Relaxed structures: Fm-3m Fe3Si(111) on P63/mmc InSe(0001)

1 cell of Fe3Si(111) on 1 of InSe(0001), with [01-1] along [11-20]; the film is strained by +1.5% and +1.5% in the plane and −1.7% along its normal. The learned potential PET-MAD placed the film on the substrate, for up to three pairs of terminations. DFT then relaxed up to 6 Å on each side of the interface, with the rest of the substrate held and the rest of the film rigid, and the same atoms of each slab alone.

The interface (12 Fe, 6 In, 6 Se and 4 Si atoms), relaxed in r2SCAN+rVV10:
28
Lattice="4.0256 0 0 -2.0128 3.4863 0 0 0 50.4" pbc="T T F"
Se 0.006 2.33 7.393
In 2.019 1.17 8.662
In 2.013 1.162 11.46
Se 0 2.324 12.728
Se 2.013 1.162 15.857
In 0 2.324 17.124
In 0 2.324 19.915
Se 2.013 1.162 21.183
Se 0 2.324 24.312
In 2.004 1.161 25.558
In 2.187 1.185 28.323
Se 0.134 2.345 30.338
Fe 2.146 1.18 30.995
Fe 0.13 0.018 31.958
Fe 0.129 2.343 32.72
Si 2.14 1.181 33.466
Fe 0.129 0.017 34.325
Fe 0.127 2.341 35.116
Fe 2.141 1.178 35.877
Si 0.13 0.014 36.716
Fe 0.13 2.338 37.512
Fe 2.143 1.176 38.308
Fe 0.13 0.014 39.104
Si 0.13 2.338 39.9
Fe 2.143 1.176 40.697
Fe 0.13 0.014 41.493
Fe 0.13 2.338 42.289
Si 2.143 1.176 43.085

The slab of P63/mmc InSe(0001) alone (6 In and 6 Se atoms), relaxed in r2SCAN+rVV10:
12
Lattice="4.0256 0 0 -2.0128 3.4863 0 0 0 35.84" pbc="T T F"
Se 0.006 2.33 6.792
In 2.019 1.17 8.061
In 2.013 1.162 10.859
Se 0 2.324 12.127
Se 2.013 1.162 15.256
In 0 2.324 16.523
In 0 2.324 19.314
Se 2.013 1.162 20.582
Se 0 2.324 23.711
In 2.013 1.162 24.979
In 2.011 1.155 27.774
Se -0.001 2.317 29.048

The strained slab of Fm-3m Fe3Si(111) alone (12 Fe and 4 Si atoms), relaxed in r2SCAN+rVV10:
16
Lattice="4.0256 0 0 -2.0128 3.4863 0 0 0 25.6" pbc="T T F"
Fe 2.125 1.18 6.798
Fe 0.124 0.022 7.664
Fe 0.126 2.345 8.205
Si 2.134 1.186 9.245
Fe 0.12 0.022 9.995
Fe 0.124 2.345 10.779
Fe 2.139 1.181 11.586
Si 0.125 0.017 12.402
Fe 0.125 2.341 13.198
Fe 2.138 1.179 13.994
Fe 0.125 0.017 14.79
Si 0.125 2.341 15.586
Fe 2.138 1.179 16.382
Fe 0.125 0.017 17.178
Fe 0.125 2.341 17.975
Si 2.138 1.179 18.771

The strained slab of Fm-3m Fe3Si(111) alone (12 Fe and 4 Si atoms), relaxed in r2SCAN+rVV10:
16
Lattice="4.0256 0 0 -2.0128 3.4863 0 0 0 25.6" pbc="T T F"
Fe 1.983 1.193 6.891
Fe -0.03 2.355 7.646
Si 3.996 0.03 8.307
Fe 1.983 1.193 9.175
Fe -0.03 2.355 10.021
Fe 3.997 0.03 10.761
Si 1.983 1.193 11.578
Fe -0.028 2.354 12.402
Fe 3.998 0.03 13.198
Fe 1.985 1.192 13.994
Si -0.028 2.354 14.79
Fe 3.998 0.03 15.586
Fe 1.985 1.192 16.382
Fe -0.028 2.354 17.178
Si 3.998 0.03 17.975
Fe 1.985 1.192 18.771
